Relaxed structures: P21/c LaTaO4(001) on Ibam SiS2(010)

3 cells of LaTaO4(001) on 4 of SiS2(010), with [010] along [001]; the film is strained by −0.7% and −2.3% in the plane and +1.8% along its normal. The learned potential PET-MAD placed the film on the substrate, for up to three pairs of terminations. DFT then relaxed up to 6 Å on each side of the interface, with the rest of the substrate held and the rest of the film rigid, and the same atoms of each slab alone.

The interface (30 La, 120 O, 64 S, 32 Si and 30 Ta atoms), relaxed in r2SCAN+rVV10:
276
Lattice="5.5245 0 0 0 22.3182 0 0 0 51.2" pbc="T T F"
S 2.76 1.646 6.889
S 5.522 3.941 6.893
S 2.76 7.226 6.889
S 5.522 9.521 6.893
S 2.76 12.806 6.889
S 5.522 15.1 6.893
S 2.76 18.385 6.889
S 5.522 20.68 6.893
Si 1.379 2.792 8.043
Si 4.141 2.793 8.043
Si 1.379 8.371 8.043
Si 4.141 8.373 8.043
Si 1.379 13.951 8.043
Si 4.141 13.953 8.043
Si 1.379 19.531 8.043
Si 4.141 19.532 8.043
S 5.522 1.631 9.179
S 2.759 3.947 9.184
S 5.522 7.211 9.179
S 2.759 9.527 9.184
S 5.522 12.79 9.179
S 2.759 15.106 9.184
S 5.522 18.37 9.179
S 2.759 20.686 9.184
S 2.762 1.167 11.753
S 0 4.412 11.753
S 2.762 6.747 11.753
S 0 9.992 11.753
S 2.762 12.326 11.753
S 0 15.571 11.753
S 2.762 17.906 11.753
S 0 21.151 11.753
Si 1.381 0 12.881
Si 4.143 0 12.881
Si 1.381 5.58 12.881
Si 4.143 5.58 12.881
Si 1.381 11.159 12.881
Si 4.143 11.159 12.881
Si 1.381 16.739 12.881
Si 4.143 16.739 12.881
S 0 1.167 14.009
S 2.762 4.412 14.009
S 0 6.747 14.009
S 2.762 9.992 14.009
S 0 12.326 14.009
S 2.762 15.571 14.009
S 0 17.906 14.009
S 2.762 21.151 14.009
S 2.762 1.623 16.5
S 0 3.957 16.5
S 2.762 7.202 16.5
S 0 9.537 16.5
S 2.762 12.782 16.5
S 0 15.116 16.5
S 2.762 18.361 16.5
S 0 20.696 16.5
Si 1.381 2.79 17.628
Si 4.143 2.79 17.628
Si 1.381 8.369 17.628
Si 4.143 8.369 17.628
Si 1.381 13.949 17.628
Si 4.143 13.949 17.628
Si 1.381 19.528 17.628
Si 4.143 19.528 17.628
S 0 1.623 18.756
S 2.762 3.957 18.756
S 0 7.202 18.756
S 2.762 9.537 18.756
S 0 12.782 18.756
S 2.762 15.116 18.756
S 0 18.361 18.756
S 2.762 20.696 18.756
S 5.397 15.687 20.983
S 2.556 1.147 21.19
S 3.096 12.191 21.225
S 5.362 21.105 21.279
S 0.436 4.351 21.432
S 2.576 18.001 21.388
S 3.206 6.684 21.595
S 0.339 9.999 21.835
Si 4.003 16.673 22.249
Si 3.961 0.012 22.318
Si 1.212 16.648 22.332
Si 1.195 0.013 22.385
Si 1.81 5.452 22.643
Si 4.505 11.437 22.64
Si 4.597 5.45 22.654
Si 1.708 11.414 22.65
S 2.643 15.274 23.133
S 5.315 1.226 23.441
S 0.351 12.813 23.488
S 2.6 21.233 23.554
S 3.198 4.25 23.749
S 5.336 17.547 23.662
S 0.449 6.545 23.836
S 3.12 10.705 24.094
O 1.446 1.994 25.958
O 1.322 9.324 25.963
O 1.483 16.934 25.98
La 3.478 0.766 26.254
La 3.466 8.201 26.263
La 3.486 15.662 26.258
O 4.875 6.007 26.516
O 4.887 13.425 26.463
O 4.894 20.852 26.472
O 2.347 6.229 26.625
O 2.354 13.686 26.63
O 2.37 21.107 26.696
O 4.486 3.147 26.81
O 4.491 18.018 26.841
O 4.477 10.574 26.882
Ta 3.601 12.268 27.15
Ta 3.598 4.816 27.157
Ta 3.624 19.698 27.197
Ta 0.825 2.409 27.678
Ta 0.796 9.83 27.683
Ta 0.839 17.294 27.703
O 1.808 4.072 27.84
O 1.805 11.485 27.774
O 1.838 18.945 27.889
O 5.033 0.922 27.995
O 5.006 8.339 28.025
O 5.052 15.792 27.997
O 2.191 1.161 28.262
O 2.188 8.585 28.256
O 2.195 16.021 28.266
La 0.797 6.418 28.471
La 0.805 13.853 28.457
La 0.808 21.31 28.477
O 4.173 5.064 28.93
O 4.161 12.546 28.918
O 4.225 19.955 28.949
O 0.447 2.743 29.767
O 0.448 10.186 29.767
O 0.449 17.617 29.774
La 3.77 1.641 30.053
La 3.762 9.07 30.052
La 3.771 16.509 30.054
O 2.284 6.628 30.368
O 2.279 14.066 30.37
O 2.289 21.507 30.365
O 4.931 7.055 30.584
O 4.931 14.498 30.582
O 4.931 21.942 30.59
Ta 3.73 5.514 30.861
Ta 3.728 12.957 30.863
Ta 3.733 20.396 30.871
O 2.755 3.851 30.971
O 2.756 11.293 30.959
O 2.756 18.733 30.965
O 5.46 4.763 31.568
O 5.46 12.203 31.568
O 5.46 19.642 31.568
Ta 0.982 3.135 31.739
Ta 0.982 10.574 31.739
Ta 0.982 18.014 31.739
O 2.189 1.565 31.904
O 2.189 9.005 31.904
O 2.189 16.444 31.904
O 5.065 1.942 32.111
O 5.065 9.381 32.111
O 5.065 16.821 32.111
La 0.959 7.065 32.43
La 0.959 14.504 32.43
La 0.959 21.944 32.43
O 3.184 5.864 32.771
O 3.184 13.303 32.771
O 3.184 20.742 32.771
O 1.332 3.5 33.605
O 1.332 10.94 33.605
O 1.332 18.379 33.605
La 3.554 2.298 33.943
La 3.554 9.738 33.943
La 3.554 17.177 33.943
O 4.974 7.421 34.263
O 4.974 14.86 34.263
O 4.974 22.3 34.263
O 2.328 0.358 34.468
O 2.328 7.797 34.468
O 2.328 15.237 34.468
Ta 3.534 6.227 34.633
Ta 3.534 13.666 34.633
Ta 3.534 21.106 34.633
O 4.579 4.597 34.81
O 4.579 12.037 34.81
O 4.579 19.476 34.81
O 1.822 5.516 35.459
O 1.822 12.955 35.459
O 1.822 20.395 35.459
Ta 0.771 3.89 35.628
Ta 0.771 11.329 35.628
Ta 0.771 18.769 35.628
O 5.09 2.318 35.792
O 5.09 9.757 35.792
O 5.09 17.197 35.792
O 2.215 2.7 36
O 2.215 10.139 36
O 2.215 17.579 36
La 0.794 0.381 36.32
La 0.794 7.82 36.32
La 0.794 15.259 36.32
O 4.097 6.615 36.661
O 4.097 14.054 36.661
O 4.097 21.494 36.661
O 0.419 4.253 37.494
O 0.419 11.693 37.494
O 0.419 19.132 37.494
La 3.725 3.055 37.832
La 3.725 10.494 37.832
La 3.725 17.934 37.832
O 2.306 0.737 38.152
O 2.306 8.176 38.152
O 2.306 15.616 38.152
O 4.953 1.112 38.355
O 4.953 8.551 38.355
O 4.953 15.99 38.355
Ta 3.746 6.982 38.521
Ta 3.746 14.422 38.521
Ta 3.746 21.861 38.521
O 2.697 5.355 38.698
O 2.697 12.794 38.698
O 2.697 20.234 38.698
O 5.511 6.259 39.304
O 5.511 13.699 39.304
O 5.511 21.138 39.304
Ta 0.97 4.602 39.395
Ta 0.97 12.041 39.395
Ta 0.97 19.481 39.395
O 2.174 3.059 39.672
O 2.174 10.499 39.672
O 2.174 17.938 39.672
O 5.053 3.483 39.894
O 5.053 10.923 39.894
O 5.053 18.362 39.894
La 1.01 1.042 40.211
La 1.01 8.481 40.211
La 1.01 15.92 40.211
O 3.222 7.397 40.488
O 3.222 14.836 40.488
O 3.222 22.275 40.488
O 1.439 5.033 41.321
O 1.439 12.472 41.321
O 1.439 19.912 41.321
La 3.575 3.691 41.799
La 3.575 11.13 41.799
La 3.575 18.569 41.799
O 4.977 1.526 42.025
O 4.977 8.965 42.025
O 4.977 16.405 42.025
O 2.264 1.765 42.264
O 2.264 9.205 42.264
O 2.264 16.644 42.264
O 4.579 6.064 42.44
O 4.579 13.503 42.44
O 4.579 20.943 42.44
Ta 3.583 0.278 42.589
Ta 3.583 7.718 42.589
Ta 3.583 15.157 42.589
Ta 0.857 5.288 43.085
Ta 0.857 12.727 43.085
Ta 0.857 20.167 43.085
O 1.698 6.974 43.451
O 1.698 14.414 43.451
O 1.698 21.853 43.451
O 5.139 3.884 43.611
O 5.139 11.323 43.611
O 5.139 18.763 43.611
O 2.142 4.134 43.774
O 2.142 11.573 43.774
O 2.142 19.012 43.774
La 0.726 1.897 44.013
La 0.726 9.336 44.013
La 0.726 16.776 44.013
O 4.147 0.739 44.301
O 4.147 8.178 44.301
O 4.147 15.617 44.301

The strained slab of P21/c LaTaO4(001) alone (30 La, 120 O and 30 Ta atoms), relaxed in r2SCAN+rVV10:
180
Lattice="5.5245 0 0 0 22.3182 0 0 0 32" pbc="T T F"
O 1.405 1.95 6.833
O 1.405 9.389 6.833
O 1.405 16.828 6.833
La 3.464 0.77 7.129
La 3.464 8.209 7.129
La 3.464 15.648 7.129
O 4.887 5.987 7.358
O 4.888 13.425 7.358
O 4.887 20.865 7.359
O 2.36 6.232 7.518
O 2.36 13.671 7.518
O 2.36 21.111 7.518
O 4.457 3.139 7.678
O 4.457 10.579 7.678
O 4.457 18.018 7.678
Ta 3.61 4.822 8.046
Ta 3.61 12.261 8.046
Ta 3.61 19.701 8.046
Ta 0.815 2.401 8.545
Ta 0.815 9.84 8.545
Ta 0.815 17.279 8.545
O 1.808 4.058 8.699
O 1.807 11.498 8.699
O 1.808 18.937 8.7
O 5.016 0.917 8.869
O 5.017 8.357 8.869
O 5.016 15.796 8.869
O 2.186 1.151 9.128
O 2.186 8.591 9.128
O 2.186 16.03 9.128
La 0.798 6.421 9.334
La 0.798 13.86 9.334
La 0.798 21.3 9.334
O 4.193 5.068 9.809
O 4.193 12.508 9.809
O 4.193 19.947 9.809
O 0.443 2.734 10.639
O 0.443 10.173 10.639
O 0.443 17.613 10.639
La 3.763 1.633 10.925
La 3.763 9.072 10.925
La 3.763 16.511 10.925
O 2.28 6.623 11.232
O 2.28 14.063 11.232
O 2.28 21.502 11.232
O 4.926 7.055 11.452
O 4.926 14.494 11.452
O 4.926 21.934 11.452
Ta 3.725 5.513 11.739
Ta 3.725 12.952 11.739
Ta 3.725 20.392 11.739
O 2.75 3.849 11.835
O 2.75 11.289 11.835
O 2.75 18.728 11.835
O 5.453 4.759 12.438
O 5.453 12.198 12.438
O 5.453 19.638 12.438
Ta 0.976 3.131 12.609
Ta 0.976 10.57 12.609
Ta 0.976 18.009 12.609
O 2.183 1.561 12.774
O 2.183 9.001 12.774
O 2.183 16.44 12.774
O 5.059 1.938 12.981
O 5.059 9.377 12.981
O 5.059 16.816 12.981
La 0.953 7.061 13.3
La 0.953 14.5 13.3
La 0.953 21.94 13.3
O 3.178 5.859 13.642
O 3.178 13.299 13.642
O 3.178 20.738 13.642
O 1.326 3.496 14.475
O 1.326 10.935 14.475
O 1.326 18.375 14.475
La 3.547 2.294 14.813
La 3.547 9.733 14.813
La 3.547 17.173 14.813
O 4.968 7.417 15.133
O 4.968 14.856 15.133
O 4.968 22.296 15.133
O 2.321 0.354 15.338
O 2.321 7.793 15.338
O 2.321 15.232 15.338
Ta 3.528 6.223 15.503
Ta 3.528 13.662 15.503
Ta 3.528 21.102 15.503
O 4.573 4.593 15.68
O 4.573 12.032 15.68
O 4.573 19.472 15.68
O 1.816 5.512 16.33
O 1.816 12.951 16.33
O 1.816 20.39 16.33
Ta 0.765 3.886 16.498
Ta 0.765 11.325 16.498
Ta 0.765 18.765 16.498
O 5.084 2.314 16.663
O 5.084 9.753 16.663
O 5.084 17.192 16.663
O 2.208 2.696 16.87
O 2.208 10.135 16.87
O 2.208 17.575 16.87
La 0.788 0.376 17.19
La 0.788 7.816 17.19
La 0.788 15.255 17.19
O 4.091 6.611 17.531
O 4.091 14.05 17.531
O 4.091 21.49 17.531
O 0.413 4.249 18.364
O 0.413 11.688 18.364
O 0.413 19.128 18.364
La 3.719 3.051 18.702
La 3.719 10.49 18.702
La 3.719 17.93 18.702
O 2.3 0.733 19.022
O 2.3 8.172 19.022
O 2.3 15.612 19.022
O 4.947 1.107 19.225
O 4.947 8.547 19.225
O 4.947 15.986 19.225
Ta 3.74 6.978 19.391
Ta 3.74 14.417 19.391
Ta 3.74 21.857 19.391
O 2.691 5.351 19.568
O 2.691 12.79 19.568
O 2.691 20.23 19.568
O 5.505 6.255 20.174
O 5.505 13.695 20.174
O 5.505 21.134 20.174
Ta 0.963 4.598 20.265
Ta 0.963 12.037 20.265
Ta 0.963 19.476 20.265
O 2.167 3.055 20.542
O 2.167 10.495 20.542
O 2.167 17.934 20.542
O 5.047 3.479 20.764
O 5.047 10.918 20.764
O 5.047 18.358 20.764
La 1.004 1.037 21.081
La 1.004 8.477 21.081
La 1.004 15.916 21.081
O 3.216 7.392 21.358
O 3.216 14.832 21.358
O 3.216 22.271 21.358
O 1.433 5.029 22.191
O 1.433 12.468 22.191
O 1.433 19.907 22.191
La 3.569 3.686 22.669
La 3.569 11.126 22.669
La 3.569 18.565 22.669
O 4.971 1.522 22.895
O 4.971 8.961 22.895
O 4.971 16.4 22.895
O 2.257 1.761 23.134
O 2.257 9.201 23.134
O 2.257 16.64 23.134
O 4.572 6.06 23.31
O 4.572 13.499 23.31
O 4.572 20.939 23.31
Ta 3.577 0.274 23.459
Ta 3.577 7.713 23.459
Ta 3.577 15.153 23.459
Ta 0.851 5.284 23.955
Ta 0.851 12.723 23.955
Ta 0.851 20.162 23.955
O 1.692 6.97 24.321
O 1.692 14.409 24.321
O 1.692 21.849 24.321
O 5.133 3.88 24.481
O 5.133 11.319 24.481
O 5.133 18.759 24.481
O 2.136 4.129 24.644
O 2.136 11.569 24.644
O 2.136 19.008 24.644
La 0.72 1.893 24.883
La 0.72 9.332 24.883
La 0.72 16.772 24.883
O 4.141 0.735 25.171
O 4.141 8.174 25.171
O 4.141 15.613 25.171
